Relaxed structures from a DFT study of BCl3 adsorbed on bare β-Ga2O3(010)

They can include metastable forms and reference structures, such as a clean host or a free molecule. Learned potentials proposed many of the starting structures, and made any amorphous part.

A slab (BCl3Ga48O72), relaxed in r2SCAN+rVV10 with the first 40 atoms held:
124
Lattice="11.595 0 0 -2.9132 11.8541 0 0 0 29" pbc="T T F"
O 1.456 0.069 5.014
O 7.253 0.069 5.014
O 1.499 3.641 5.036
O 7.296 3.641 5.036
O 4.134 3.983 5
O 9.931 3.983 5
O -1.263 7.878 5.001
O 4.535 7.878 5.001
O 1.372 8.219 5.035
O 7.17 8.219 5.035
O 1.415 11.791 5.014
O 7.213 11.791 5.014
Ga 1.415 1.8 5.404
Ga 7.213 1.8 5.404
Ga -0.049 4.481 5.366
Ga 5.748 4.481 5.366
Ga 2.92 7.38 5.366
Ga 8.718 7.38 5.366
Ga 1.456 10.06 5.404
Ga 7.253 10.06 5.404
Ga 4.34 0.983 6.488
Ga 10.137 0.983 6.488
Ga 3.006 4.064 6.47
Ga 8.803 4.064 6.47
Ga -0.135 7.796 6.471
Ga 5.663 7.796 6.471
Ga -1.469 10.877 6.488
Ga 4.329 10.877 6.488
O 0.099 5.854 6.574
O 5.896 5.854 6.574
O 2.772 6.006 6.574
O 8.57 6.006 6.574
O 0.068 2.008 6.723
O 5.866 2.008 6.723
O 2.818 2.07 6.684
O 8.616 2.07 6.684
O 0.053 9.79 6.684
O 5.85 9.79 6.684
O 2.803 9.852 6.723
O 8.6 9.852 6.723
O 4.175 4.074 8.046
O 4.483 7.774 8.031
O 1.489 0.003 8.069
O 4.277 0.017 8.113
O 10.087 0.055 8.138
O 7.383 3.878 8.128
O 9.971 4.074 8.082
O -1.3 7.798 8.08
O 1.315 7.973 8.083
O 7.103 7.994 8.114
O 4.374 11.834 8.116
Ga 7.146 1.893 8.197
O 1.547 3.862 8.155
Ga 0 4.919 8.201
Ga 5.809 4.89 8.184
Ga 2.868 6.931 8.189
Ga 8.662 6.965 8.191
Ga 1.533 9.968 8.217
Ga 7.311 9.991 8.229
Ga 1.308 1.903 8.262
Ga -0.048 7.82 9.519
Ga 5.665 7.786 9.507
Ga -1.484 10.817 9.542
O 5.891 1.91 9.628
Ga 3.017 4.025 9.558
Ga 8.808 4.083 9.597
O 0.088 9.78 9.645
O 5.862 9.794 9.649
Ga 4.313 0.967 9.684
Ga 10.123 1.056 9.709
O 2.771 2.017 9.71
O 8.532 2.056 9.714
O -0.011 5.92 9.727
O 2.778 5.923 9.686
O 5.942 5.903 9.679
O 8.701 6.025 9.744
O 2.708 9.951 9.687
O 8.493 9.96 9.723
Ga 4.305 10.835 9.662
O 0.179 1.824 9.783
O 4.308 4.012 10.996
O 4.439 7.799 10.958
O 1.275 7.899 11.021
Ga 7.056 1.916 11.106
O 7.448 3.934 11.133
O 10.069 3.963 11.096
O 9.927 0.024 11.234
O 1.573 3.807 11.165
O 7.125 8.053 11.163
Ga 7.141 9.974 11.225
O -1.334 11.625 11.198
O 4.344 0.02 11.308
Ga 1.467 1.806 11.339
Ga 0.058 4.885 11.309
Ga 5.851 4.963 11.32
Ga 2.878 6.902 11.306
Ga 8.655 7.014 11.326
O -1.478 8.191 11.288
Ga 1.582 9.913 11.293
O 4.328 11.807 11.268
Ga -1.474 10.028 12.179
Ga 3.053 4.075 12.393
Ga 8.82 4.321 12.442
Ga 5.639 7.769 12.389
Ga 0.031 7.67 12.451
O 2.847 9.37 12.49
O 6.08 2.279 12.581
Ga 10.96 0.302 12.736
Ga 4.622 1.26 12.702
O 5.728 9.617 12.731
Ga 4.133 10.572 12.671
O 0.33 1.749 12.787
O 3.059 2.237 12.752
O 2.86 5.82 12.758
O -0.037 5.942 12.776
O 5.815 6.036 12.778
O 8.688 6.041 12.826
O 0.122 9.492 12.848
O 8.427 10.304 12.781
O 8.955 2.776 13.403
Cl 2.828 11.752 14.314
B 8.736 2.155 14.511
Cl 9.411 0.394 14.586
Cl 7.95 2.658 15.971

A slab (BCl3Ga48O72), relaxed in r2SCAN+rVV10 with the first 40 atoms held:
124
Lattice="11.595 0 0 -2.9132 11.8541 0 0 0 29" pbc="T T F"
O 1.456 0.069 5.014
O 7.253 0.069 5.014
O 1.499 3.641 5.036
O 7.296 3.641 5.036
O 4.134 3.983 5
O 9.931 3.983 5
O -1.263 7.878 5.001
O 4.535 7.878 5.001
O 1.372 8.219 5.035
O 7.17 8.219 5.035
O 1.415 11.791 5.014
O 7.213 11.791 5.014
Ga 1.415 1.8 5.404
Ga 7.213 1.8 5.404
Ga -0.049 4.481 5.366
Ga 5.748 4.481 5.366
Ga 2.92 7.38 5.366
Ga 8.718 7.38 5.366
Ga 1.456 10.06 5.404
Ga 7.253 10.06 5.404
Ga 4.34 0.983 6.488
Ga 10.137 0.983 6.488
Ga 3.006 4.064 6.47
Ga 8.803 4.064 6.47
Ga -0.135 7.796 6.471
Ga 5.663 7.796 6.471
Ga -1.469 10.877 6.488
Ga 4.329 10.877 6.488
O 0.099 5.854 6.574
O 5.896 5.854 6.574
O 2.772 6.006 6.574
O 8.57 6.006 6.574
O 0.068 2.008 6.723
O 5.866 2.008 6.723
O 2.818 2.07 6.684
O 8.616 2.07 6.684
O 0.053 9.79 6.684
O 5.85 9.79 6.684
O 2.803 9.852 6.723
O 8.6 9.852 6.723
O -1.325 7.765 8.041
O 4.296 0.024 8.091
O 7.285 0.003 8.083
O 10.088 0.014 8.093
O 7.361 3.895 8.123
O 4.173 4.082 8.11
O 9.979 4.079 8.061
O 4.488 7.782 8.066
O 1.298 7.963 8.111
O 7.097 7.971 8.119
O -1.417 11.849 8.108
Ga 1.328 1.91 8.231
Ga 7.128 1.916 8.228
O 1.572 3.882 8.152
Ga 0.013 4.91 8.194
Ga 5.799 4.932 8.213
Ga 2.863 6.944 8.189
Ga 8.646 6.934 8.191
Ga 1.535 9.959 8.228
Ga 7.332 9.953 8.232
Ga -0.159 7.796 9.525
Ga 10.123 1.022 9.604
Ga 4.328 1.077 9.595
Ga 8.8 4.045 9.555
Ga 3.008 4.054 9.637
Ga 5.674 7.848 9.566
O 0.087 9.757 9.619
O 5.918 9.807 9.646
Ga -1.449 10.815 9.627
Ga 4.341 10.8 9.565
O 0.136 1.909 9.71
O 5.931 1.941 9.693
O 2.753 2.087 9.713
O 8.564 2.07 9.679
O 0.079 5.9 9.72
O 5.797 5.929 9.747
O 8.596 5.941 9.71
O 2.839 5.965 9.727
O 2.749 9.9 9.7
O 8.53 9.962 9.699
O -1.392 7.875 11.024
O 1.286 11.818 11.018
O 7.306 3.882 11.137
O 10.063 3.949 11.071
O 7.132 8.027 11.142
O 4.4 8.05 11.088
O 4.472 11.776 11.14
O 10.064 0.096 11.235
Ga 1.385 1.824 11.237
O 1.361 8.051 11.153
Ga 1.438 9.97 11.208
O -1.431 11.765 11.208
Ga 7.118 1.894 11.258
O 1.595 3.875 11.26
O 4.191 3.996 11.25
Ga 0.008 4.941 11.342
Ga 8.653 6.921 11.317
Ga 2.894 7.003 11.274
Ga 7.449 10.002 11.302
Ga 5.779 4.954 11.364
Ga 10.229 1.52 12.398
Ga 8.724 4.146 12.41
Ga -0.106 7.77 12.388
Ga 5.725 7.772 12.43
Ga 4.29 10.497 12.435
Ga 2.902 4.381 12.555
Ga 4.79 0.581 12.662
O 6.016 1.839 12.689
O 0.252 2.075 12.678
O 0.003 9.613 12.704
Ga -1.506 10.668 12.706
O 3.046 1.495 12.79
O 8.688 2.325 12.8
O 8.666 5.878 12.791
O 0.017 6.033 12.783
O 5.789 6.041 12.807
O 2.884 6.131 12.834
O 8.523 9.858 12.765
O 2.546 10.551 12.828
O 5.739 9.579 12.888
B 2.793 1.526 14.114
Cl 1.401 0.228 14.645
Cl 2.35 3.381 14.594
Cl 4.266 0.983 15.145

A slab (BCl3Ga48O72), relaxed in r2SCAN+rVV10 with the first 40 atoms held:
124
Lattice="11.595 0 0 -2.9132 11.8541 0 0 0 29" pbc="T T F"
O 1.456 0.069 5.014
O 7.253 0.069 5.014
O 1.499 3.641 5.036
O 7.296 3.641 5.036
O 4.134 3.983 5
O 9.931 3.983 5
O -1.263 7.878 5.001
O 4.535 7.878 5.001
O 1.372 8.219 5.035
O 7.17 8.219 5.035
O 1.415 11.791 5.014
O 7.213 11.791 5.014
Ga 1.415 1.8 5.404
Ga 7.213 1.8 5.404
Ga -0.049 4.481 5.366
Ga 5.748 4.481 5.366
Ga 2.92 7.38 5.366
Ga 8.718 7.38 5.366
Ga 1.456 10.06 5.404
Ga 7.253 10.06 5.404
Ga 4.34 0.983 6.488
Ga 10.137 0.983 6.488
Ga 3.006 4.064 6.47
Ga 8.803 4.064 6.47
Ga -0.135 7.796 6.471
Ga 5.663 7.796 6.471
Ga -1.469 10.877 6.488
Ga 4.329 10.877 6.488
O 0.099 5.854 6.574
O 5.896 5.854 6.574
O 2.772 6.006 6.574
O 8.57 6.006 6.574
O 0.068 2.008 6.723
O 5.866 2.008 6.723
O 2.818 2.07 6.684
O 8.616 2.07 6.684
O 0.053 9.79 6.684
O 5.85 9.79 6.684
O 2.803 9.852 6.723
O 8.6 9.852 6.723
O 9.988 4.068 8.042
O -1.301 7.786 8.045
O 4.281 0.028 8.105
O 7.283 0 8.094
O 10.088 0.027 8.123
O 1.582 3.871 8.128
O 7.362 3.87 8.128
O 4.201 4.059 8.068
O 4.495 7.775 8.069
O 1.342 7.991 8.123
O 7.11 7.976 8.119
O -1.422 11.847 8.101
Ga 1.332 1.894 8.175
Ga 0.014 4.902 8.179
Ga 5.821 4.926 8.2
Ga 2.876 6.929 8.201
Ga 8.671 6.948 8.19
Ga 7.329 9.969 8.248
Ga 7.121 1.903 8.257
Ga 1.552 9.968 8.257
Ga 8.817 4.022 9.541
Ga -0.101 7.843 9.526
Ga 4.346 0.999 9.642
O 0.079 1.93 9.63
Ga 3.031 4.033 9.553
Ga 5.698 7.835 9.556
O 0.116 9.805 9.639
O 5.906 9.809 9.649
Ga -1.442 10.801 9.613
Ga 4.371 10.856 9.622
Ga 10.086 0.989 9.691
O 2.763 2.059 9.682
O 8.562 2.053 9.678
O 0.117 5.936 9.66
O 2.873 5.924 9.73
O 5.812 5.9 9.734
O 8.621 5.921 9.684
O 8.531 9.977 9.717
O 5.952 1.857 9.77
O 2.716 10.083 9.771
Ga 1.273 1.862 11.03
O 10.108 3.981 11.015
O -1.344 7.858 11.007
O 7.334 3.854 11.132
O 1.405 8.025 11.089
O 4.45 7.965 11.072
O 7.196 7.978 11.092
O 1.501 3.841 11.157
O 4.234 3.868 11.164
O -1.357 11.834 11.167
O 4.534 11.802 11.242
O 4.193 0.133 11.299
O 10.197 0.088 11.324
Ga 5.803 4.911 11.336
Ga -0.001 5.022 11.274
Ga 8.712 6.888 11.297
Ga 2.918 6.972 11.3
Ga 7.191 1.877 11.361
Ga 1.596 10.003 11.391
Ga 7.487 9.962 11.372
Ga 8.8 4.111 12.372
Ga 2.877 4.254 12.411
Ga 5.805 7.717 12.383
Ga -0.04 7.773 12.355
Ga 4.385 1.463 12.519
Ga 4.414 10.437 12.475
Ga -1.38 10.661 12.635
O 8.775 2.29 12.671
O 0.109 9.595 12.672
O 8.698 9.792 12.722
O 0.446 1.839 12.782
O 5.997 2.005 12.816
O 8.708 5.84 12.768
O 0.058 6.039 12.759
O 2.896 5.964 12.8
O 5.799 5.989 12.783
O 5.944 9.549 12.751
O 2.781 9.973 12.814
Ga 10.192 1.132 12.868
O 2.792 2.396 12.996
B 1.52 2.011 13.695
Cl 2.079 0.184 14.426
Cl 9.97 0.151 14.743
Cl 1.201 3.122 15.072

A slab (BCl3Ga48O72), relaxed in r2SCAN+rVV10 with the first 40 atoms held:
124
Lattice="11.595 0 0 -2.9132 11.8541 0 0 0 29" pbc="T T F"
O 1.456 0.069 5.014
O 7.253 0.069 5.014
O 1.499 3.641 5.036
O 7.296 3.641 5.036
O 4.134 3.983 5
O 9.931 3.983 5
O -1.263 7.878 5.001
O 4.535 7.878 5.001
O 1.372 8.219 5.035
O 7.17 8.219 5.035
O 1.415 11.791 5.014
O 7.213 11.791 5.014
Ga 1.415 1.8 5.404
Ga 7.213 1.8 5.404
Ga -0.049 4.481 5.366
Ga 5.748 4.481 5.366
Ga 2.92 7.38 5.366
Ga 8.718 7.38 5.366
Ga 1.456 10.06 5.404
Ga 7.253 10.06 5.404
Ga 4.34 0.983 6.488
Ga 10.137 0.983 6.488
Ga 3.006 4.064 6.47
Ga 8.803 4.064 6.47
Ga -0.135 7.796 6.471
Ga 5.663 7.796 6.471
Ga -1.469 10.877 6.488
Ga 4.329 10.877 6.488
O 0.099 5.854 6.574
O 5.896 5.854 6.574
O 2.772 6.006 6.574
O 8.57 6.006 6.574
O 0.068 2.008 6.723
O 5.866 2.008 6.723
O 2.818 2.07 6.684
O 8.616 2.07 6.684
O 0.053 9.79 6.684
O 5.85 9.79 6.684
O 2.803 9.852 6.723
O 8.6 9.852 6.723
O 9.996 4.076 8.04
O -1.296 7.781 8.035
O 1.483 0.006 8.093
O 4.28 0.026 8.097
O 10.092 0.027 8.114
O 1.573 3.875 8.132
O 7.37 3.874 8.115
O 4.194 4.055 8.079
O 4.499 7.752 8.068
O 1.374 7.996 8.149
O 7.108 7.968 8.109
O 4.374 11.844 8.119
Ga 1.329 1.897 8.174
Ga 0.011 4.922 8.184
Ga 5.821 4.913 8.198
Ga 2.885 6.902 8.217
Ga 8.674 6.954 8.181
Ga 7.323 9.967 8.248
Ga 7.126 1.895 8.253
Ga 1.572 9.973 8.288
Ga 3.004 4.005 9.548
Ga 8.818 4.043 9.532
Ga 5.71 7.817 9.544
Ga -0.1 7.887 9.51
Ga 4.364 0.969 9.639
O 0.083 1.94 9.633
O 0.097 9.807 9.58
O 5.915 9.799 9.634
Ga -1.439 10.806 9.598
Ga 10.089 1.001 9.663
O 2.769 2.063 9.687
O 8.575 2.075 9.67
O 5.797 5.858 9.747
O 8.652 5.942 9.682
O 0.144 5.979 9.654
O 8.54 9.973 9.711
Ga 4.404 10.871 9.688
O 5.947 1.894 9.76
O 2.884 5.885 9.756
O 2.71 10.182 9.832
Ga 1.264 1.86 11.043
O 10.124 4.022 10.998
O -1.3 7.902 11.026
O 4.471 7.918 11.026
O 7.365 3.895 11.112
O 7.228 7.959 11.061
O 1.496 8.114 11.138
O 1.477 3.844 11.162
O -1.323 11.851 11.151
O 7.516 0.023 11.265
O 10.224 0.084 11.282
Ga 7.217 1.922 11.345
O 4.237 3.74 11.303
Ga -0.001 5.071 11.262
Ga 8.754 6.916 11.289
Ga 2.937 6.974 11.306
O 4.238 0.242 11.351
Ga 5.802 4.894 11.364
Ga 7.511 9.934 11.37
Ga 1.788 10.106 11.55
Ga 4.425 1.797 12.331
Ga 5.804 7.724 12.342
Ga 0.039 7.838 12.341
Ga 8.824 4.174 12.36
Ga 2.789 4.267 12.46
O 6.001 9.53 12.648
Ga -1.314 10.694 12.62
O 8.814 2.373 12.672
O 0.122 6.091 12.739
O 0.202 9.667 12.697
O 8.736 9.871 12.731
Ga 4.629 10.732 12.737
Ga 10.138 1.14 12.781
O 0.372 1.789 12.808
O 6.07 2.08 12.818
O 8.761 5.892 12.777
O 2.942 5.97 12.812
O 5.823 5.999 12.783
O 2.999 10.09 12.918
O 2.707 2.404 13.013
B 1.464 1.981 13.726
Cl 6.112 11.852 14.383
Cl 1.939 0.209 14.497
Cl 1.097 3.151 15.062

A slab (BCl3Ga48O72), relaxed in r2SCAN+rVV10 with the first 40 atoms held:
124
Lattice="11.595 0 0 -2.9132 11.8541 0 0 0 29" pbc="T T F"
O 1.456 0.069 5.014
O 7.253 0.069 5.014
O 1.499 3.641 5.036
O 7.296 3.641 5.036
O 4.134 3.983 5
O 9.931 3.983 5
O -1.263 7.878 5.001
O 4.535 7.878 5.001
O 1.372 8.219 5.035
O 7.17 8.219 5.035
O 1.415 11.791 5.014
O 7.213 11.791 5.014
Ga 1.415 1.8 5.404
Ga 7.213 1.8 5.404
Ga -0.049 4.481 5.366
Ga 5.748 4.481 5.366
Ga 2.92 7.38 5.366
Ga 8.718 7.38 5.366
Ga 1.456 10.06 5.404
Ga 7.253 10.06 5.404
Ga 4.34 0.983 6.488
Ga 10.137 0.983 6.488
Ga 3.006 4.064 6.47
Ga 8.803 4.064 6.47
Ga -0.135 7.796 6.471
Ga 5.663 7.796 6.471
Ga -1.469 10.877 6.488
Ga 4.329 10.877 6.488
O 0.099 5.854 6.574
O 5.896 5.854 6.574
O 2.772 6.006 6.574
O 8.57 6.006 6.574
O 0.068 2.008 6.723
O 5.866 2.008 6.723
O 2.818 2.07 6.684
O 8.616 2.07 6.684
O 0.053 9.79 6.684
O 5.85 9.79 6.684
O 2.803 9.852 6.723
O 8.6 9.852 6.723
O 4.199 4.076 8.04
O 4.502 7.78 8.035
O 4.295 0.027 8.114
O 7.281 0.006 8.093
O 10.077 0.026 8.097
O 1.573 3.874 8.116
O 7.371 3.875 8.132
O 9.991 4.055 8.079
O -1.299 7.752 8.068
O 1.311 7.968 8.109
O 7.172 7.995 8.149
O -1.423 11.844 8.119
Ga 7.127 1.897 8.174
Ga 0.024 4.913 8.197
Ga 5.809 4.922 8.184
Ga 8.683 6.902 8.217
Ga 2.876 6.954 8.181
Ga 1.526 9.967 8.248
Ga 1.329 1.895 8.252
Ga 7.37 9.973 8.289
Ga 3.021 4.043 9.531
Ga 8.803 4.005 9.548
Ga -0.087 7.817 9.544
Ga 5.697 7.887 9.51
Ga 10.162 0.968 9.639
O 5.88 1.94 9.633
O 0.117 9.799 9.633
O 5.895 9.807 9.58
Ga 4.359 10.807 9.598
Ga 4.292 1.001 9.663
O 2.778 2.075 9.67
O 8.567 2.063 9.686
O 0.001 5.859 9.747
O 2.855 5.942 9.682
O 5.942 5.979 9.654
O 2.743 9.973 9.712
Ga -1.393 10.871 9.688
O 0.149 1.893 9.76
O 8.682 5.885 9.756
O 8.508 10.181 9.832
Ga 7.062 1.859 11.044
O 4.327 4.021 10.998
O -1.325 7.918 11.026
O 4.498 7.902 11.026
O 1.568 3.894 11.112
O 1.432 7.959 11.061
O 7.294 8.114 11.138
O 7.276 3.843 11.161
O 4.475 11.851 11.152
O 1.718 0.023 11.265
O 4.427 0.084 11.283
Ga 1.42 1.922 11.344
O 10.035 3.741 11.301
Ga 5.797 5.069 11.262
Ga 2.957 6.916 11.289
Ga 8.735 6.974 11.306
O 10.035 0.241 11.351
Ga 0.005 4.894 11.364
Ga 1.714 9.934 11.371
Ga 7.587 10.105 11.551
Ga 10.223 1.794 12.332
Ga 0.008 7.724 12.342
Ga 5.837 7.837 12.341
Ga 3.028 4.174 12.36
Ga 8.588 4.267 12.459
O 0.204 9.53 12.647
Ga 4.485 10.693 12.62
O 3.017 2.374 12.673
O 5.92 6.09 12.738
O 6 9.666 12.697
O 2.939 9.871 12.732
Ga -1.167 10.733 12.739
Ga 4.342 1.14 12.782
O 6.172 1.787 12.811
O 0.273 2.081 12.817
O 2.964 5.892 12.777
O 0.026 5.999 12.782
O 8.739 5.969 12.812
O 8.797 10.091 12.919
O 8.506 2.404 13.014
B 7.264 1.98 13.727
Cl 3.223 -0.001 14.382
Cl 7.746 0.208 14.494
Cl 6.9 3.146 15.067
